Relaxed point defects in SrSiO3 (P21/c)

Each is one defect in a periodic cell, named by the atoms that it adds and removes. Nearby atoms may have rearranged, and its site needn't be the most stable one. Unless it was free, the lattice is the bulk crystal's, which may come from another functional.

One interstitial Zn atom (O48Si16Sr16Zn, charge -2), loosely relaxed in r2SCAN:
81
Lattice="7.4762 -6.0792 0.011 7.4762 6.0792 0.011 1.3358 0 12.0194" pbc="T T T"
O 2.244 -0.675 0.395
O 8.21 -2.695 0.517
O 9.647 2.737 0.51
O 10.232 -1.033 0.594
Si 9.788 -2.465 1.245
Si 5.595 -2.334 1.176
Si 5.998 3.513 1.246
O 6.661 4.992 1.217
O 6.354 -0.905 1.254
Si 9.946 4.128 1.362
Sr 8.444 0.483 1.457
Sr 8.117 -5.263 1.659
O 4.072 -1.977 1.812
Sr 12.007 0.202 1.805
O 6.822 2.28 1.876
O 6.071 -3.595 2.064
O 12.1 -2.491 2.113
Sr 4.688 0.753 2.071
O 9.332 -2.208 2.799
O 9.207 4.156 2.776
O 10.137 1.005 3.202
O 2.624 0.915 3.251
Sr 7.334 -2.5 4.118
Sr 7.342 3.589 4.135
O 7.686 -5.424 4.199
O 7.754 0.421 4.189
Sr 3.622 -2.46 4.347
O 5.456 -0.749 4.33
O 12.956 -0.687 4.349
Sr 11.136 -2.445 4.41
Si 1.827 0.887 4.615
Si 9.331 0.868 4.571
O 5.533 1.919 4.754
Si 6.246 0.496 4.942
Si 13.676 0.567 5.012
O 12.942 1.988 5.003
O 9.271 2.234 5.395
O 9.347 -3.837 5.454
O 2.31 -0.401 5.537
O 9.921 -0.375 5.48
O 7.23 -2.215 6.57
O 14.143 0.344 6.591
O 6.594 0.393 6.557
O 7.226 3.801 6.624
Si 2.754 -0.551 7.129
Si 10.267 -0.54 7.098
O 3.483 -1.97 7.243
O 10.951 -1.981 7.23
Si 7.187 -0.878 7.435
Si 7.185 5.149 7.487
Sr 5.329 -3.635 7.575
Sr 5.34 2.46 7.624
O 11.034 0.701 7.744
O 8.753 -0.453 7.827
O 3.527 0.683 7.794
Sr 9.015 -3.63 7.864
Sr 9.137 2.43 7.912
O 8.758 5.523 7.949
O 13.857 -1.112 8.848
O 6.375 -1.043 8.79
O 7.006 -4.099 9.145
O 7.319 1.795 9.328
O 9.507 -2.408 9.943
Sr 4.351 -0.823 9.996
Sr 11.78 -0.787 10.139
O 5.021 2.856 10.051
O 12.223 2.531 10.176
O 9.899 3.593 10.159
Sr 8.017 -0.545 10.568
Si 6.394 2.192 10.566
Sr 8.082 5.296 10.626
Si 6.482 -4.071 10.678
O 10.035 0.97 10.882
Si 10.74 2.424 10.905
Si 9.545 -3.554 11.096
O 8.226 -4.517 11.264
O 13.445 0.635 11.395
O 5.952 0.833 11.4
O 6.616 -2.627 11.591
O 7.104 3.218 11.637
Zn 4.147 1.771 11.737

One interstitial Zn atom (O48Si16Sr16Zn, charge -1, atomic moments summing to 0.5 μB), loosely relaxed in r2SCAN:
81
Lattice="7.4762 -6.0792 0.011 7.4762 6.0792 0.011 1.3358 0 12.0194" pbc="T T T"
O 9.755 2.521 0.401
O 9.545 -3.403 0.495
O 9.875 -0.729 0.538
O 2.67 -0.884 0.554
Si 5.612 3.62 1.066
Si 5.783 -2.563 1.175
O 13.804 -0.991 1.217
O 6.428 -1.106 1.34
Si 9.992 -2.078 1.396
Si 10.132 3.82 1.373
Sr 8.279 -5.543 1.505
Sr 8.239 0.547 1.76
O 6.499 -3.804 1.88
O 4.237 -2.571 1.861
O 11.562 -2.238 1.915
Sr 4.545 0.471 1.93
Sr 11.964 0.528 1.863
O 6.121 2.432 2.127
O 9.257 3.881 2.709
O 9.158 -1.989 2.761
O 2.574 0.977 3.214
O 10.075 1.013 3.331
O 7.659 -5.625 4.121
Sr 7.246 3.556 4.103
Sr 7.31 -2.503 4.19
O 7.614 0.578 4.209
O 5.389 -0.754 4.344
O 12.846 -0.735 4.333
Sr 11.03 -2.482 4.422
Sr 11.021 3.532 4.509
Si 1.754 0.839 4.574
Si 9.218 0.858 4.669
Si 13.65 0.5 4.941
O 12.971 1.954 4.866
Si 6.12 0.508 5.003
O 5.372 1.923 4.959
O 9.184 -3.885 5.425
O 9.659 -0.504 5.487
O 2.289 -0.432 5.486
O 9.206 2.188 5.536
O 14.12 0.348 6.528
O 6.562 0.34 6.594
O 7.115 3.783 6.569
O 7.194 -2.249 6.694
Si 2.697 -0.613 7.093
Si 10.187 -0.571 7.069
O 3.434 -2.035 7.176
O 10.854 -2.02 7.232
Si 14.585 -0.954 7.434
Si 7.15 -0.887 7.528
O 11.039 0.696 7.485
Sr 5.273 2.423 7.53
Sr 12.801 2.391 7.541
O 3.451 0.64 7.738
Sr 9.043 -3.659 7.914
O 8.729 -0.452 7.927
O 8.69 5.441 7.899
Sr 9.074 2.381 8.012
O 13.731 -1.063 8.768
O 6.363 -0.967 8.906
O 7.113 -4.139 9.236
O 6.978 2.163 9.384
O 4.423 2.279 10.036
Sr 4.282 -0.518 10.098
O 10.288 1.114 10.146
O 12.312 2.818 10.125
O 9.754 -2.397 10.234
Sr 11.811 -0.755 10.153
O 9.929 3.765 10.23
Sr 7.942 5.369 10.547
Si 6.302 -3.912 10.585
Sr 8.099 -0.55 10.618
Si 5.998 2.218 10.661
Si 10.795 2.503 10.76
O 9.733 -5.08 10.901
Si 10.462 -3.652 10.923
O 13.546 0.808 11.408
O 6.034 0.857 11.518
O 5.981 3.643 11.529
O 6.928 -2.737 11.564
Zn 8.43 2.305 11.744

One interstitial Zn atom (O48Si16Sr16Zn, charge +1, atomic moments summing to 0.6 μB), loosely relaxed in r2SCAN:
81
Lattice="7.4762 -6.0792 0.011 7.4762 6.0792 0.011 1.3358 0 12.0194" pbc="T T T"
O 9.604 -3.403 0.509
O 2.651 -0.885 0.536
O 9.974 -0.754 0.547
O 9.786 2.538 0.491
O 6.382 5.014 1.133
Si 5.784 -2.534 1.158
O 6.466 -1.082 1.231
Si 5.566 3.633 1.177
Si 9.998 -2.08 1.436
Si 10.155 3.87 1.427
Sr 0.837 0.542 1.525
Sr 8.253 0.636 1.622
O 6.504 -3.786 1.835
O 4.268 -2.481 1.902
Sr 12.006 0.554 1.905
O 6.275 2.376 1.877
O 11.58 -2.286 1.976
Sr 4.556 0.458 1.954
O 9.171 -1.985 2.79
O 9.283 3.949 2.756
O 2.593 0.983 3.237
O 10.073 0.999 3.26
O 7.671 -5.609 4.146
Sr 7.299 3.553 4.133
Sr 7.305 -2.534 4.173
O 7.65 0.608 4.166
O 12.878 -0.754 4.268
O 5.429 -0.728 4.293
Sr 3.589 -2.467 4.502
Sr 11.011 -2.449 4.489
Si 1.769 0.853 4.595
Si 9.252 0.884 4.618
Si 13.648 0.478 4.931
O 12.942 1.922 4.865
O 5.407 1.952 4.882
Si 6.157 0.534 4.953
O 9.191 -3.873 5.451
O 2.299 -0.415 5.519
O 9.732 -0.408 5.526
O 9.255 2.235 5.464
O 14.05 0.294 6.536
O 6.574 0.369 6.557
O 7.138 3.746 6.609
O 7.143 -2.252 6.656
Si 2.679 -0.584 7.126
Si 10.165 -0.552 7.126
O 3.404 -2.013 7.256
O 10.862 -1.993 7.25
Si 14.562 -0.974 7.457
Si 7.101 -0.891 7.487
Sr 5.247 2.415 7.509
Sr 12.784 2.38 7.505
O 10.966 0.69 7.73
O 3.43 0.667 7.785
Sr 9.033 2.422 7.846
Sr 9.02 -3.621 7.905
O 8.679 -0.499 7.935
O 8.66 5.463 7.924
O 13.721 -1.122 8.803
O 6.283 -0.974 8.853
O 7.089 -4.164 9.256
O 7.073 2.094 9.48
Sr 11.734 -0.708 10.092
Sr 4.21 -0.559 10.069
O 4.475 2.391 10.067
O 12.229 2.73 10.091
O 9.75 -2.385 10.259
O 9.813 3.672 10.372
Sr 15.393 -0.525 10.527
Si 6.252 -3.936 10.586
Sr 7.984 -0.7 10.594
O 10.077 1.092 10.553
Si 5.978 2.106 10.691
O 9.787 -5.059 10.894
Si 10.482 -3.622 10.948
Si 10.823 2.49 10.891
Zn 8.421 2.323 11.059
O 13.487 0.793 11.414
O 5.971 0.729 11.482
O 6.818 -2.739 11.557
O 6.328 3.45 11.611

One interstitial Ag atom (AgO48Si16Sr16, charge +1), loosely relaxed in r2SCAN:
81
Lattice="7.4762 -6.0792 0.011 7.4762 6.0792 0.011 1.3358 0 12.0194" pbc="T T T"
Ag 7.873 -2.005 0.351
O 9.914 -3.515 0.479
O 9.503 2.72 0.5
O 2.747 -0.787 0.613
O 10.166 -0.839 0.562
Si 5.816 3.619 1.086
O 6.515 5.055 1.149
Si 5.527 -2.534 1.185
Si 10.264 -2.178 1.437
Sr 8.352 -5.488 1.549
O 6.247 -1.102 1.481
Sr 8.328 0.726 1.534
Si 10.043 3.946 1.459
O 6.433 -3.755 1.719
O 6.538 2.368 1.762
O 11.826 -2.399 1.94
Sr 4.544 0.662 1.932
O 4.082 -2.658 1.959
Sr 12.073 0.524 1.98
O 9.323 -2.124 2.724
O 9.208 4.129 2.797
O 10.051 1.011 3.23
O 2.589 1.066 3.251
O 7.651 -5.488 4.148
Sr 7.282 -2.478 4.08
O 7.653 0.514 4.116
Sr 7.288 3.606 4.146
O 5.362 -0.705 4.253
O 12.886 -0.699 4.262
Sr 3.537 -2.407 4.527
Sr 11.05 -2.431 4.544
Si 1.757 0.934 4.603
Si 9.228 0.891 4.59
O 5.445 1.972 4.779
O 12.89 1.976 4.8
Si 6.147 0.531 4.884
Si 13.625 0.556 4.928
O 9.176 2.245 5.431
O 9.2 -3.798 5.466
O 9.767 -0.371 5.511
O 2.269 -0.342 5.516
O 7.051 -2.284 6.526
O 6.544 0.367 6.489
O 13.99 0.385 6.542
O 7.102 3.844 6.605
Si 2.659 -0.503 7.122
Si 10.131 -0.548 7.121
O 10.87 -1.969 7.24
O 3.37 -1.94 7.222
Si 7.024 -0.937 7.369
Si 14.53 -0.881 7.459
Sr 5.276 2.407 7.509
Sr 12.708 2.442 7.534
O 3.418 0.737 7.787
O 10.85 0.705 7.811
Sr 8.971 -3.588 7.906
O 8.611 -0.624 7.858
Sr 9.001 2.543 7.882
O 8.63 5.581 7.9
O 6.183 -1.061 8.719
O 13.721 -1.022 8.825
O 7.001 -4.012 9.309
O 7.108 1.924 9.26
O 4.708 2.454 10.042
Sr 4.264 -0.638 10.114
Sr 11.745 -0.496 10.097
O 12.022 2.52 10.147
O 9.758 3.758 10.232
O 9.951 -2.384 10.321
Sr 7.924 -0.434 10.292
Sr 15.459 -0.525 10.534
Si 6.123 -3.888 10.634
Si 6.259 2.128 10.595
O 2.486 1.029 10.821
O 9.835 1.068 10.825
Si 10.761 -3.673 10.891
Si 10.51 2.522 10.906
O 6.188 0.791 11.466
O 13.564 0.848 11.505
O 6.722 3.419 11.511
O 6.545 -2.574 11.569

One interstitial Ag atom (AgO48Si16Sr16, charge +3), loosely relaxed in r2SCAN:
81
Lattice="7.4762 -6.0792 0.011 7.4762 6.0792 0.011 1.3358 0 12.0194" pbc="T T T"
O 9.847 -3.463 0.487
O 9.505 2.709 0.503
Ag 7.912 -2.34 0.603
O 2.714 -0.785 0.587
O 10.208 -0.805 0.575
Si 5.457 -2.496 1.112
Si 5.842 3.596 1.08
O 6.527 5.037 1.148
O 6.293 -1.083 1.226
Si 10.319 -2.138 1.447
Si 10.008 3.956 1.443
Sr 8.345 0.717 1.523
Sr 0.873 0.509 1.553
O 6.424 -3.666 1.704
O 6.543 2.339 1.762
O 4.073 -2.589 1.95
O 11.849 -2.421 1.946
Sr 4.542 0.666 1.944
Sr 12.104 0.508 2.005
O 9.334 -2.088 2.714
O 9.19 4.159 2.791
O 10.069 0.974 3.249
O 2.587 1.093 3.243
O 7.654 -5.443 4.125
Sr 7.304 -2.497 4.149
O 7.657 0.474 4.111
Sr 7.279 3.567 4.139
O 5.374 -0.725 4.166
O 12.91 -0.71 4.243
Sr 3.524 -2.407 4.528
Sr 11.083 -2.428 4.569
Si 1.756 0.943 4.6
Si 9.219 0.856 4.601
O 5.443 1.936 4.788
O 12.877 1.965 4.769
Si 6.145 0.494 4.864
Si 13.631 0.554 4.909
O 9.162 2.231 5.412
O 9.209 -3.779 5.452
O 9.745 -0.4 5.53
O 2.269 -0.328 5.506
O 6.523 0.292 6.47
O 14.01 0.385 6.516
O 7.043 -2.345 6.565
O 7.083 3.827 6.623
Si 10.107 -0.578 7.143
Si 2.663 -0.524 7.111
O 3.361 -1.967 7.182
O 10.853 -1.997 7.27
Si 7.02 -0.978 7.383
Si 14.539 -0.873 7.441
Sr 5.263 2.364 7.479
Sr 12.665 2.391 7.525
O 3.427 0.701 7.799
O 10.823 0.68 7.823
Sr 8.955 -3.636 7.898
O 8.593 -0.664 7.882
Sr 8.986 2.514 7.896
O 8.635 5.567 7.886
O 6.171 -1.103 8.734
O 13.725 -0.972 8.813
O 7.057 1.902 9.246
O 6.968 -4.036 9.291
O 4.676 2.556 10.035
Sr 4.225 -0.65 10.092
Sr 11.717 -0.503 10.073
O 11.983 2.388 10.146
O 9.761 3.711 10.214
O 9.868 -2.321 10.434
Sr 7.898 -0.491 10.368
Sr 7.997 5.506 10.525
Si 6.085 -3.937 10.619
Si 6.219 2.142 10.582
O 9.947 -5.016 10.807
Si 10.732 -3.637 10.859
O 9.781 1.028 10.883
Si 10.481 2.471 10.916
O 6.081 0.805 11.446
O 6.481 -2.598 11.519
O 13.619 0.82 11.522
O 6.728 3.403 11.511

One interstitial Ag atom (AgO48Si16Sr16, charge -1), loosely relaxed in r2SCAN:
81
Lattice="7.4762 -6.0792 0.011 7.4762 6.0792 0.011 1.3358 0 12.0194" pbc="T T T"
O 10.277 -3.638 0.514
Ag 7.846 -2.327 0.464
O 9.432 2.733 0.491
O 2.664 -0.769 0.605
O 10.344 -0.811 0.578
Si 5.843 3.604 1.116
O 6.576 5.032 1.15
Si 5.457 -2.539 1.278
Si 10.293 -2.212 1.384
Sr 8.286 0.588 1.441
Sr 8.326 -5.364 1.49
Si 9.953 3.967 1.458
O 6.177 -1.131 1.628
O 6.558 2.344 1.794
O 6.239 -3.799 1.92
Sr 4.494 0.703 1.853
O 3.97 -2.621 1.988
O 11.888 -2.335 2.004
Sr 12.033 0.434 1.98
O 9.385 -2.112 2.725
O 9.125 4.16 2.799
O 9.971 1.044 3.174
O 2.564 1.034 3.252
O 7.606 -5.437 4.147
Sr 7.259 -2.428 4.059
O 7.593 0.453 4.097
Sr 7.225 3.639 4.138
O 12.853 -0.646 4.312
O 5.293 -0.72 4.387
Sr 3.487 -2.414 4.504
Sr 11.051 -2.435 4.525
Si 9.156 0.902 4.534
Si 1.722 0.937 4.595
O 5.434 1.983 4.78
Si 6.11 0.537 4.916
O 12.857 2.023 4.906
Si 13.603 0.607 4.964
O 9.079 2.255 5.378
O 9.194 -3.795 5.453
O 2.194 -0.357 5.509
O 9.736 -0.332 5.452
O 7.078 -2.224 6.518
O 6.57 0.438 6.514
O 14.022 0.416 6.565
O 7.083 3.864 6.622
O 10.909 -1.938 7.049
Si 10.16 -0.526 7.046
Si 2.647 -0.53 7.099
O 3.331 -1.981 7.159
Si 7.054 -0.883 7.372
Sr 5.258 -3.573 7.548
Si 14.536 -0.862 7.477
Sr 5.237 2.467 7.612
O 3.448 0.696 7.729
O 10.89 0.726 7.729
O 8.653 -0.572 7.824
Sr 9.031 -3.596 7.919
Sr 8.978 2.487 7.87
O 8.64 5.579 7.918
O 6.208 -1.028 8.718
O 13.725 -0.978 8.842
O 7.031 -3.892 9.335
O 7.106 1.977 9.253
O 10.179 -2.424 9.762
Sr 11.756 -0.49 10.13
O 4.717 2.29 10.131
Sr 4.296 -0.465 10.167
O 12.044 2.432 10.171
O 9.823 3.762 10.167
Sr 8.053 -0.654 10.309
Sr 8.032 5.512 10.543
Si 6.284 2.066 10.627
Si 6.159 -3.878 10.671
O 9.92 -5.004 10.836
O 9.83 1.068 10.79
Si 10.625 -3.519 10.941
Si 10.52 2.518 10.886
O 6.374 0.691 11.451
O 13.68 0.84 11.508
O 6.778 3.363 11.542
O 6.453 -2.574 11.656

One interstitial Ag atom (AgO48Si16Sr16, atomic moments summing to 0.7 μB), loosely relaxed in r2SCAN:
81
Lattice="7.4762 -6.0792 0.011 7.4762 6.0792 0.011 1.3358 0 12.0194" pbc="T T T"
O 10.123 -3.533 0.443
Ag 7.825 -2.324 0.395
O 9.439 2.733 0.503
O 2.705 -0.776 0.614
O 10.265 -0.793 0.562
Si 5.825 3.609 1.095
O 6.537 5.044 1.135
Si 5.473 -2.521 1.253
Si 10.284 -2.162 1.397
Sr 8.328 -5.445 1.535
Sr 8.272 0.61 1.469
Si 9.983 3.958 1.464
O 6.173 -1.108 1.612
O 6.31 -3.781 1.838
O 6.54 2.36 1.785
Sr 4.514 0.688 1.909
O 4 -2.661 1.981
O 11.852 -2.358 1.967
Sr 12.032 0.491 1.972
O 9.344 -2.118 2.699
O 9.15 4.173 2.799
O 9.986 1.015 3.186
O 2.565 1.067 3.253
O 7.619 -5.45 4.15
Sr 7.258 -2.442 4.061
O 7.609 0.466 4.108
Sr 7.254 3.619 4.14
O 12.864 -0.668 4.285
O 5.307 -0.712 4.357
Sr 3.493 -2.405 4.516
Sr 11.042 -2.434 4.528
Si 1.73 0.947 4.602
Si 9.179 0.89 4.552
O 5.437 1.98 4.794
Si 6.123 0.534 4.915
Si 13.605 0.587 4.948
O 12.861 2.006 4.864
O 9.116 2.244 5.395
O 9.191 -3.786 5.464
O 9.75 -0.353 5.475
O 2.222 -0.338 5.514
O 7.067 -2.247 6.52
O 6.575 0.411 6.512
O 14.001 0.401 6.555
O 7.103 3.858 6.614
O 10.906 -1.954 7.129
Si 2.65 -0.506 7.111
Si 10.158 -0.538 7.074
O 3.352 -1.951 7.187
Si 7.052 -0.908 7.376
Si 14.535 -0.868 7.468
Sr 12.731 2.484 7.547
Sr 5.278 2.432 7.554
O 8.65 -0.616 7.843
O 3.433 0.725 7.757
O 10.879 0.718 7.758
Sr 9.017 -3.568 7.919
Sr 9.002 2.516 7.87
O 8.634 5.592 7.913
O 6.208 -1.043 8.723
O 13.724 -1.004 8.834
O 7.023 -3.929 9.329
O 7.147 1.923 9.26
O 10.127 -2.394 10.01
Sr 4.298 -0.567 10.148
Sr 11.76 -0.449 10.111
O 4.745 2.27 10.058
O 12.031 2.488 10.167
O 9.793 3.776 10.199
Sr 8.015 -0.558 10.311
Sr 8.007 5.535 10.532
Si 6.307 2.061 10.611
Si 6.142 -3.867 10.659
O 9.831 1.08 10.795
O 9.947 -5.024 10.854
Si 10.752 -3.625 10.882
Si 10.508 2.532 10.9
O 6.323 0.72 11.483
O 13.631 0.853 11.503
O 6.742 3.375 11.521
O 6.482 -2.558 11.628

One interstitial Ag atom (AgO48Si16Sr16, charge +2, atomic moments summing to 0.9 μB), loosely relaxed in r2SCAN:
81
Lattice="7.4762 -6.0792 0.011 7.4762 6.0792 0.011 1.3358 0 12.0194" pbc="T T T"
Ag 7.76 -1.94 0.109
O 9.88 -3.55 0.513
O 9.726 -0.951 0.469
O 9.476 2.739 0.516
O 2.825 -0.801 0.603
Si 5.746 3.702 1.073
O 6.529 5.089 1.126
Si 5.585 -2.592 1.247
Si 10.133 -2.197 1.453
O 6.376 -1.172 1.505
Si 10.074 3.946 1.459
Sr 0.908 0.54 1.566
Sr 8.235 0.837 1.558
O 6.497 -3.793 1.775
O 11.726 -2.127 1.838
O 6.378 2.434 1.804
Sr 4.548 0.607 1.949
O 4.12 -2.681 1.952
Sr 12.131 0.545 2.102
O 9.283 -2.151 2.777
O 9.247 4.147 2.799
O 10.027 0.987 3.183
O 2.62 1.081 3.264
Sr 7.289 -2.508 4.114
O 7.651 0.552 4.115
O 7.679 -5.499 4.168
O 5.376 -0.693 4.189
Sr 7.305 3.602 4.153
O 12.919 -0.721 4.277
Sr 11.062 -2.435 4.538
Sr 3.562 -2.386 4.556
Si 1.783 0.94 4.614
Si 9.24 0.891 4.571
O 12.885 1.943 4.775
O 5.438 1.977 4.792
Si 6.14 0.537 4.868
Si 13.651 0.541 4.941
O 9.22 2.243 5.415
O 9.216 -3.791 5.475
O 9.791 -0.372 5.484
O 2.305 -0.33 5.528
O 7.027 -2.326 6.531
O 6.512 0.333 6.47
O 14.001 0.384 6.556
O 7.112 3.835 6.595
Si 2.673 -0.501 7.136
Si 10.131 -0.548 7.097
O 3.4 -1.933 7.231
O 10.865 -1.968 7.259
Si 7.009 -0.963 7.344
Si 14.538 -0.895 7.458
Sr 5.276 2.406 7.496
Sr 12.713 2.419 7.562
O 8.601 -0.628 7.802
O 3.414 0.738 7.822
O 10.839 0.7 7.815
Sr 8.95 -3.609 7.887
Sr 9.011 2.582 7.862
O 8.638 5.557 7.901
O 6.205 -1.073 8.717
O 13.716 -1.054 8.815
O 7.118 1.961 9.267
O 7.014 -4.107 9.359
Sr 11.746 -0.5 10.022
Sr 4.264 -0.645 10.074
O 4.704 2.363 10.063
Sr 7.941 -0.258 10.16
O 12.08 2.635 10.209
O 9.771 3.784 10.224
O 9.978 -2.458 10.325
Sr 15.446 -0.525 10.524
Si 6.272 2.151 10.611
Si 6.143 -3.917 10.679
O 9.892 1.102 10.781
Si 10.78 -3.76 10.925
O 2.468 0.976 10.871
Si 10.538 2.564 10.908
O 6.283 0.826 11.506
O 6.666 3.477 11.497
O 6.737 -2.634 11.606
O 13.46 0.831 11.566

One interstitial C atom (CO48Si16Sr16, charge +2), loosely relaxed in r2SCAN:
81
Lattice="7.4762 -6.0792 0.011 7.4762 6.0792 0.011 1.3358 0 12.0194" pbc="T T T"
O 3 -0.946 0.131
C 3.763 0.128 0.354
O 9.591 -3.401 0.533
O 9.547 2.746 0.488
O 10.245 -0.817 0.582
Si 5.74 -2.45 1.096
O 6.393 5.027 1.09
O 6.337 -0.957 1.191
Si 5.766 3.556 1.181
Si 10.186 3.931 1.372
Si 10.158 -2.147 1.462
Sr 8.361 0.554 1.517
Sr 8.292 -5.408 1.554
O 6.522 -3.665 1.776
O 11.731 -2.553 1.948
O 4.224 -2.502 1.87
Sr 12.049 0.571 1.926
O 6.622 2.44 1.946
Sr 4.823 0.824 2.594
O 9.321 4.454 2.574
O 9.317 -1.928 2.802
O 2.554 1.177 3.24
O 10.05 1.173 3.232
O 7.619 -5.45 4.131
Sr 7.327 -2.487 4.126
Sr 7.397 3.672 4.139
O 12.886 -0.696 4.2
O 7.699 0.502 4.215
Sr 3.583 -2.419 4.485
O 5.447 -0.716 4.465
Sr 11.032 -2.369 4.58
Si 1.722 0.969 4.582
Si 9.271 0.957 4.614
O 12.869 1.984 4.828
Si 13.591 0.553 4.911
O 5.512 1.949 4.862
Si 6.259 0.53 5.078
O 2.208 -0.387 5.406
O 9.202 2.322 5.445
O 9.191 -3.808 5.504
O 9.837 -0.283 5.545
O 13.922 0.332 6.525
O 7.115 -2.235 6.566
O 7.116 3.823 6.61
O 6.632 0.428 6.668
Si 2.577 -0.484 7.008
O 10.892 -1.935 7.238
Si 10.171 -0.504 7.159
O 3.312 -1.901 7.254
Si 7.1 -0.936 7.483
Si 14.505 -0.899 7.459
Sr 12.726 2.428 7.494
Sr 5.231 2.48 7.515
O 3.391 0.755 7.629
O 8.677 -0.593 7.942
O 10.884 0.747 7.855
Sr 8.912 2.459 7.932
O 8.596 5.645 7.855
Sr 8.968 -3.563 7.951
O 6.255 -1.153 8.815
O 13.727 -1.121 8.838
O 6.96 -4.118 9.248
O 6.927 1.749 9.341
Sr 4.023 -0.776 9.569
Sr 11.704 -0.556 10.112
O 12.022 2.57 10.145
O 4.552 2.659 10.149
O 9.68 3.679 10.218
O 9.719 -2.353 10.296
Sr 7.985 -0.632 10.501
Si 6.128 -3.911 10.593
Sr 15.414 -0.535 10.553
Si 6.034 2.119 10.575
O 2.46 1.024 10.817
Si 10.524 -3.564 10.949
O 9.852 1.032 10.881
Si 10.511 2.491 10.898
O 5.547 0.572 11.212
O 6.693 -2.653 11.516
O 13.532 0.834 11.477
O 6.723 3.072 11.657

One interstitial C atom (CO48Si16Sr16, charge +4), loosely relaxed in r2SCAN:
81
Lattice="7.4762 -6.0792 0.011 7.4762 6.0792 0.011 1.3358 0 12.0194" pbc="T T T"
O 2.931 -0.72 0.498
O 9.583 2.772 0.452
O 9.464 -3.526 0.654
Sr 7.872 0.914 0.992
Si 5.871 -2.569 1.112
O 10.019 -0.651 1.128
Si 5.633 3.603 1.187
Si 2.776 -2.083 1.328
O 13.696 -1 1.306
O 6.586 -1.167 1.413
Sr 0.747 0.32 1.376
O 6.625 -3.817 1.772
O 4.311 -2.596 1.823
Sr 12.176 0.77 1.936
O 6.512 2.499 1.928
Si 10.114 -3.195 2.044
O 11.646 -2.762 2.026
Sr 4.714 0.37 2.031
C 9.734 -0.724 2.329
O 9.401 4.267 2.677
O 9.439 -1.878 2.922
O 2.429 1.581 3.029
O 9.767 0.372 3.07
Sr 7.358 3.664 4.015
O 7.66 -5.364 4.101
Sr 7.112 -2.412 4.113
O 12.889 -0.626 4.118
O 7.542 0.278 4.207
O 5.231 -0.669 4.321
Sr 3.515 -2.348 4.535
Si 9.171 -4.902 4.561
Si 9.047 0.69 4.634
O 12.81 2.006 4.686
Si 13.594 0.614 4.841
O 5.478 1.992 4.783
Sr 11.344 -2.321 4.937
Si 6.054 0.526 4.993
O 9.196 2.184 5.055
O 2.388 -0.081 5.317
O 9.208 -3.556 5.375
O 9.789 -0.388 5.569
O 13.902 0.397 6.445
O 6.996 -2.227 6.539
O 7.101 3.85 6.475
O 6.49 0.405 6.585
O 3.293 -1.867 7.036
Si 2.653 -0.393 6.968
Si 10.118 -0.497 7.21
Si 14.514 -0.866 7.325
O 10.922 -1.879 7.372
Si 7.002 -0.915 7.441
Sr 12.696 2.472 7.54
O 3.42 0.798 7.713
Sr 5.33 2.45 7.732
O 8.606 5.682 7.694
O 10.814 0.801 7.815
O 8.602 -0.61 7.893
Sr 8.964 2.583 7.907
Sr 8.985 -3.566 7.951
O 13.729 -1.094 8.7
O 6.223 -1.073 8.82
O 7.019 -4.147 9.243
O 7.082 1.985 9.352
Sr 4.171 -0.574 9.958
Sr 11.775 -0.552 9.997
O 12.153 2.683 10.137
O 9.79 3.746 10.164
O 10.073 -2.413 10.302
Sr 8.071 -0.763 10.393
O 4.707 2.035 10.44
Sr 7.902 5.48 10.428
Si 6.205 -3.927 10.596
O 10.009 1.08 10.727
Si 6.363 2.033 10.771
Si 10.642 2.561 10.83
O 9.784 -5.089 10.878
Si 10.629 -3.734 11.007
O 6.88 -2.72 11.52
O 13.479 0.801 11.456
O 6.597 3.45 11.605
O 6.805 0.849 11.756

One interstitial C atom (CO48Si16Sr16), loosely relaxed in r2SCAN:
81
Lattice="7.4762 -6.0792 0.011 7.4762 6.0792 0.011 1.3358 0 12.0194" pbc="T T T"
O 10.348 -0.767 0.545
O 9.687 2.592 0.486
O 9.605 -3.38 0.558
O 2.922 -0.893 0.612
Si 5.55 -2.221 0.736
C 6.904 -3.466 0.832
O 6.28 -0.842 1.042
Si 5.764 3.578 1.092
O 6.443 5.016 1.288
Si 10.195 -2.109 1.413
Si 10.248 3.812 1.423
Sr 8.358 0.573 1.453
Sr 1.035 0.197 1.629
O 6.571 2.351 1.724
O 4.361 -2.699 1.809
O 11.739 -2.582 1.892
Sr 4.563 0.759 1.892
O 7.012 -3.993 1.988
Sr 12.119 0.598 2.007
O 9.342 -1.865 2.749
O 9.395 4.032 2.757
O 10.097 1.093 3.219
O 2.612 1.085 3.29
Sr 7.379 -2.462 4.145
O 7.674 0.544 4.052
Sr 7.331 3.571 4.099
O 7.722 -5.681 4.193
O 5.427 -0.733 4.161
O 12.883 -0.739 4.265
Sr 3.628 -2.45 4.541
Sr 11.049 -2.45 4.514
Si 9.237 0.914 4.548
Si 1.786 0.901 4.64
O 12.993 1.935 4.708
O 5.445 1.954 4.676
Si 6.166 0.528 4.811
Si 13.673 0.494 4.913
O 9.172 2.254 5.416
O 9.17 -3.828 5.497
O 2.36 -0.361 5.524
O 9.722 -0.384 5.458
O 6.541 0.371 6.416
O 14.006 0.376 6.532
O 7.025 -2.271 6.558
O 7.028 3.836 6.593
Si 2.682 -0.565 7.136
Si 10.081 -0.519 7.076
O 3.41 -1.995 7.179
O 10.835 -1.929 7.254
Si 6.989 -0.903 7.373
Si 14.509 -0.896 7.464
Sr 5.257 2.372 7.534
Sr 12.712 2.37 7.549
O 10.811 0.747 7.708
O 8.58 -0.571 7.843
O 3.391 0.688 7.826
Sr 9.003 2.543 7.892
O 8.642 5.455 7.889
Sr 9.064 -3.561 8.032
O 6.115 -0.931 8.696
O 13.702 -0.921 8.834
O 7.033 -4.033 9.217
O 7.123 2.009 9.281
O 4.69 2.749 9.892
Sr 11.555 -0.897 10.03
O 12.083 2.121 10.125
Sr 4.231 -0.328 10.187
O 9.959 3.715 10.257
Sr 7.839 -0.303 10.375
O 9.446 -2.358 10.475
Si 6.104 2.297 10.514
Sr 7.967 5.455 10.535
Si 6.201 -3.839 10.552
O 9.819 1.015 10.857
Si 10.619 2.402 10.894
O 9.723 -5.09 11.021
O 6.307 -2.301 11.216
O 5.999 0.971 11.426
Si 9.677 -3.56 11.51
O 6.738 3.495 11.504
O 14.093 1.226 11.734
